Relaxed point defects in LaTaNi2Si2 (P63/mmc)

Each is one defect in a periodic cell, named by the atoms that it adds and removes. Nearby atoms may have rearranged, and its site needn't be the most stable one. Unless it was free, the lattice is the bulk crystal's, which may come from another functional.

One La vacancy (La13Ni28Si28Ta14), relaxed in r2SCAN:
83
Lattice="-7.9207 -6.8595 0 9.9008 -3.4298 0 0 0 14.9794" pbc="T T T"
La 3.943 -6.882 0.003
La 1.97 -3.404 0.003
La 5.968 -3.433 0.003
Si -1.98 -5.716 2.062
Si 1.971 -5.704 2.107
Si 5.934 -5.73 2.107
Si 3.976 -2.285 2.107
Si 0.02 -9.159 2.298
Si -5.962 -5.727 2.298
Si 0.002 -2.263 2.298
Ni -1.95 -8.012 2.458
Ni 1.977 -7.98 2.514
Ni -3.983 -4.595 2.458
Ni 3.96 -4.573 2.472
Ni 7.903 -4.587 2.514
Ni -0.007 -4.543 2.458
Ni 2.001 -1.152 2.514
Ta -3.912 -6.881 3.741
Ta -0.006 -6.807 3.741
Ta 3.957 -6.816 3.75
Ta -2.023 -3.461 3.741
Ta 5.905 -3.454 3.75
Ta 2.019 -3.448 3.75
Ta 0 0 3.728
Ni -1.964 -8.005 4.982
Ni 1.976 -7.987 5.04
Ni -3.97 -4.585 4.982
Ni -0.006 -4.558 4.982
Ni 3.96 -4.573 5.009
Ni 7.909 -4.584 5.04
Ni 1.996 -1.148 5.04
Si 0.006 -9.15 5.273
Si -5.947 -5.719 5.273
Si 0.001 -2.279 5.273
Si -1.98 -5.716 5.379
Si 1.971 -5.71 5.364
Si 5.94 -5.728 5.364
Si 3.971 -2.282 5.364
La -3.956 -6.855 7.49
La -0.006 -6.858 7.49
La 3.959 -6.854 7.49
La -1.978 -3.436 7.49
La 1.986 -3.431 7.49
La 5.936 -3.434 7.49
La 0 0 7.49
Si -1.99 -8.008 9.616
Si -3.959 -4.562 9.616
Si 0.009 -4.579 9.616
Si 3.96 -4.573 9.6
Si 1.98 -8.01 9.706
Si 7.927 -4.57 9.706
Si 1.974 -1.139 9.706
Ni -0.016 -9.142 9.939
Ni -5.929 -5.705 9.939
Ni 0.004 -2.302 9.939
Ni -1.98 -5.716 9.971
Ni 1.986 -5.731 9.997
Ni 5.951 -5.704 9.997
Ni 3.945 -2.284 9.997
Ta -3.925 -6.835 11.23
Ta -0.039 -6.841 11.23
Ta 4.003 -6.828 11.239
Ta -1.977 -3.473 11.23
Ta 1.986 -3.483 11.239
Ta 5.892 -3.408 11.239
Ta 0 0 11.251
Ni -0.021 -9.138 12.465
Ni -5.923 -5.702 12.465
Ni -1.98 -5.716 12.508
Ni 1.987 -5.747 12.522
Ni 5.963 -5.695 12.522
Ni 0.003 -2.309 12.465
Ni 3.93 -2.278 12.522
Si 1.979 -8.027 12.681
Si 7.942 -4.562 12.681
Si 1.96 -1.13 12.681
Si -1.995 -8.004 12.872
Si -3.954 -4.559 12.872
Si 0.009 -4.586 12.872
Si 3.96 -4.573 12.917
La -3.988 -6.856 14.977
La 0.011 -6.885 14.977
La -1.963 -3.408 14.977

One Ta vacancy (La14Ni28Si28Ta13), relaxed in r2SCAN:
83
Lattice="-7.9207 -6.8595 0 9.9008 -3.4298 0 0 0 14.9794" pbc="T T T"
La -3.967 -6.852 0.004
La -0.003 -6.869 0.004
La 3.976 -6.859 0.007
La -1.97 -3.428 0.004
La 1.973 -3.443 0.007
La 5.933 -3.417 0.007
La 0 0 0.035
Si -1.98 -5.716 2.167
Si 1.98 -5.717 2.214
Si 5.941 -5.716 2.214
Si 3.96 -2.286 2.214
Si 0.031 -9.164 2.369
Si -5.972 -5.734 2.369
Si 0 -2.251 2.369
Ni -1.99 -8 2.47
Ni 1.978 -7.983 2.458
Ni -3.953 -4.565 2.47
Ni 0.003 -4.583 2.47
Ni 3.96 -4.573 2.471
Ni 7.905 -4.585 2.458
Ni 1.998 -1.151 2.458
Ta -0.019 -6.854 3.745
Ta 3.959 -6.858 3.745
Ta -3.946 -6.846 3.745
Ta -1.976 -3.449 3.745
Ta 1.982 -3.43 3.745
Ta 5.94 -3.432 3.745
Ni -1.99 -8 5.019
Ni 1.978 -7.983 5.032
Ni -3.953 -4.565 5.019
Ni 0.003 -4.583 5.019
Ni 3.96 -4.573 5.019
Ni 7.905 -4.585 5.032
Ni 1.998 -1.151 5.032
Si 0.031 -9.164 5.121
Si -5.972 -5.734 5.121
Si 0 -2.251 5.121
Si -1.98 -5.716 5.323
Si 1.98 -5.717 5.275
Si 5.941 -5.716 5.275
Si 3.96 -2.286 5.275
La -3.967 -6.852 7.486
La -0.003 -6.869 7.486
La 3.976 -6.859 7.483
La -1.97 -3.428 7.486
La 1.973 -3.443 7.483
La 5.933 -3.417 7.483
La 0 0 7.455
Si -1.984 -8.001 9.603
Si 1.983 -8.007 9.584
Si -3.957 -4.571 9.603
Si 0 -4.577 9.603
Si 3.96 -4.573 9.576
Si 7.923 -4.568 9.584
Si 1.975 -1.144 9.584
Ni 0.001 -9.146 9.974
Ni -5.941 -5.717 9.974
Ni -1.98 -5.716 9.984
Ni 1.98 -5.72 9.98
Ni 5.944 -5.715 9.98
Ni -0.001 -2.286 9.974
Ni 3.957 -2.285 9.98
Ta -3.969 -6.861 11.235
Ta 0.005 -6.866 11.235
Ta 3.959 -6.855 11.235
Ta -1.977 -3.422 11.235
Ta 1.985 -3.431 11.235
Ta 5.937 -3.434 11.235
Ta 0 0 11.235
Ni 0.001 -9.146 12.495
Ni -5.941 -5.717 12.495
Ni -1.98 -5.716 12.485
Ni 1.98 -5.72 12.49
Ni 5.944 -5.715 12.49
Ni -0.001 -2.286 12.495
Ni 3.957 -2.285 12.49
Si -1.984 -8.001 12.866
Si 1.983 -8.007 12.885
Si -3.957 -4.571 12.866
Si 0 -4.577 12.866
Si 3.96 -4.573 12.893
Si 7.923 -4.568 12.885
Si 1.975 -1.144 12.885

One Ni vacancy (La14Ni27Si28Ta14), relaxed in r2SCAN:
83
Lattice="-7.9207 -6.8595 0 9.9008 -3.4298 0 0 0 14.9794" pbc="T T T"
La -3.973 -6.851 0.001
La 1.979 -3.445 0.001
La 5.954 -3.424 0.001
Si -0.009 -9.151 2.191
Si -5.931 -5.722 2.191
Si -1.969 -5.726 2.246
Si 1.98 -5.706 2.191
Si 5.927 -5.721 2.246
Si 0.002 -2.272 2.246
Si 3.96 -2.287 2.151
Ni -1.983 -7.986 2.46
Ni -3.958 -4.563 2.468
Ni -0.01 -4.576 2.468
Ni 3.976 -4.579 2.46
Ni 7.928 -4.58 2.468
Ni 1.967 -1.154 2.46
Ta 1.983 -10.128 3.727
Ta -3.976 -6.878 3.742
Ta 0.139 -6.942 3.727
Ta 3.819 -6.938 3.727
Ta -1.98 -3.43 3.73
Ta 2.004 -3.434 3.742
Ta 5.933 -3.407 3.742
Ni -1.967 -7.991 4.976
Ni -3.973 -4.578 4.975
Ni 0.01 -4.582 4.975
Ni 3.964 -4.59 4.976
Ni 7.923 -4.56 4.975
Ni 1.964 -1.138 4.976
Si -1.961 -5.72 5.231
Si 5.928 -5.731 5.231
Si -0.006 -2.268 5.231
Si 0 -9.145 5.306
Ni 1.98 -8.003 5.278
Si -5.941 -5.717 5.306
Si 1.981 -5.717 5.306
Si 3.96 -2.287 5.326
La -3.953 -6.866 7.483
La -0.03 -6.84 7.495
La 3.993 -6.843 7.495
La -1.98 -3.43 7.469
La 1.982 -3.42 7.483
La 5.931 -3.433 7.483
La -0.002 -0.036 7.495
Si -1.981 -8.006 9.618
Si 1.98 -8.003 9.6
Si -3.955 -4.574 9.612
Si -0.002 -4.568 9.612
Si 3.958 -4.57 9.618
Si 7.917 -4.577 9.612
Si 1.984 -1.143 9.618
Ni 0.002 -9.146 9.967
Ni -5.941 -5.714 9.967
Ni -1.977 -5.717 9.982
Ni 1.979 -5.718 9.967
Ni 5.938 -5.719 9.982
Ni -0.001 -2.283 9.982
Ni 3.96 -2.287 9.984
Ta 1.979 -10.282 11.236
Ta -3.959 -6.855 11.232
Ta 0.007 -6.862 11.236
Ta 3.955 -6.864 11.236
Ta -1.98 -3.43 11.232
Ta 1.976 -3.431 11.232
Ta 5.943 -3.433 11.232
Ni -0.001 -9.147 12.477
Ni -5.939 -5.717 12.477
Ni -1.978 -5.717 12.497
Ni 1.98 -5.715 12.477
Ni 5.938 -5.718 12.497
Ni 0 -2.284 12.497
Ni 3.96 -2.287 12.488
Si -1.981 -8.003 12.847
Si 3.961 -4.572 12.847
Si 1.981 -1.144 12.847
Si 1.98 -8.003 12.893
Si -3.959 -4.572 12.853
Si -0.002 -4.573 12.853
Si 7.921 -4.575 12.853
La -0.008 -6.854 14.976
La 3.969 -6.856 14.976
La -1.98 -3.43 14.976
La -0.001 -0.01 14.976

One Si vacancy (La14Ni28Si27Ta14), relaxed in r2SCAN:
83
Lattice="-7.9207 -6.8595 0 9.9008 -3.4298 0 0 0 14.9794" pbc="T T T"
La -0.006 -6.858 0.004
La 3.965 -6.855 0.004
La 0.002 -0.006 0.004
Si 0 -9.147 2.134
Si -5.94 -5.716 2.134
Si -1.984 -5.716 2.138
Si 1.98 -5.716 2.134
Si 5.942 -5.713 2.138
Si 0.002 -2.29 2.138
Si 3.96 -2.287 2.144
Ni -1.982 -8.002 2.491
Ni 1.98 -8.003 2.492
Ni -3.96 -4.569 2.489
Ni -0.004 -4.575 2.489
Ni 3.962 -4.572 2.491
Ni 7.924 -4.575 2.489
Ni 1.98 -1.145 2.491
Ta 1.981 -10.286 3.747
Ta -3.961 -6.853 3.747
Ta 0.002 -6.862 3.747
Ta 3.957 -6.86 3.747
Ta 1.975 -3.433 3.747
Ta 5.946 -3.432 3.747
Ta -1.98 -3.43 3.751
Ni -1.979 -8.006 5.004
Ni 1.98 -8.003 5.017
Ni -3.96 -4.575 5.001
Ni 0.002 -4.572 5.001
Ni 3.957 -4.572 5.004
Ni 7.919 -4.572 5.001
Ni 1.982 -1.141 5.004
Si 3.96 -2.287 5.343
Si 0.003 -9.147 5.368
Si -5.941 -5.713 5.368
Si -1.973 -5.721 5.368
Si 1.978 -5.718 5.368
Si 5.933 -5.72 5.368
Si 0 -2.279 5.368
La 1.986 -10.279 7.492
La -3.963 -6.851 7.485
La 0.006 -6.87 7.492
La 3.948 -6.859 7.492
La -1.98 -3.43 7.48
La 1.974 -3.436 7.485
La 5.949 -3.432 7.485
Si -0.018 -4.609 9.646
Si 7.96 -4.57 9.646
Si -3.982 -4.54 9.646
Si -1.975 -7.986 9.661
Si 3.972 -4.586 9.661
Si 1.963 -1.147 9.661
Ni -2.02 -5.708 9.942
Ni 5.968 -5.686 9.942
Ni 0.013 -2.325 9.942
Ni 3.96 -2.287 9.946
Ni 0.046 -9.12 9.97
Ni 1.98 -5.769 9.97
Ni -5.986 -5.69 9.97
Ta 3.975 -6.854 11.247
Ta -3.993 -6.842 11.212
Ta -0.012 -6.85 11.247
Ta 1.982 -3.466 11.212
Ta -1.98 -3.43 11.22
Ta 5.972 -3.41 11.212
Ta -0.002 -0.016 11.247
Ni 0.018 -9.129 12.481
Ni -5.964 -5.71 12.481
Ni -1.983 -5.713 12.477
Ni 1.986 -5.74 12.481
Ni 5.945 -5.715 12.477
Ni -0.001 -2.291 12.477
Ni 3.96 -2.287 12.465
Si -1.989 -7.996 12.794
Si 1.98 -8.003 12.789
Si -3.964 -4.575 12.807
Si 0.003 -4.575 12.807
Si 3.97 -4.569 12.794
Si 7.921 -4.569 12.807
Si 1.979 -1.154 12.794
La -3.975 -6.858 14.966
La -1.98 -3.43 14.969
La 1.986 -3.443 14.966
La 5.949 -3.418 14.966
